Relaxed surfaces of BiTlMn2O6 (R3)

Miller indices refer to the conventional cell with roughly a = 5.0 Å, c = 21.0 Å. A slab's termination, or an adsorbate's site, needn't be the most stable one. Unless it was free, the lattice is the bulk crystal's, which may come from another functional.

A (0001) slab (2 Bi, 4 Mn, 12 O and 2 Tl atoms), relaxed in r2SCAN+rVV10 with the first 8 atoms held:
20
Lattice="4.9854 0 0 -2.4927 4.3174 0 0 0 25.7637" pbc="T T F"
O 3.178 0.003 10.713
O 0.907 1.564 10.713
O 3.394 2.75 10.713
Bi 0 0 11.779
Tl 0 2.878 13.984
O 1.528 0.233 15.368
O 4.02 1.207 15.368
O 1.93 2.878 15.368
Tl 0 0 7.062
O -0.959 1.663 8.615
O 1.532 2.656 8.615
O -0.573 4.317 8.615
Mn 2.493 1.439 9.565
Mn 0 2.878 9.566
Mn 0 0 16.327
Mn 2.493 1.439 16.328
O 3.403 0.138 17.487
O 0.911 1.301 17.487
O 3.164 2.878 17.487
Bi 0 2.878 18.465
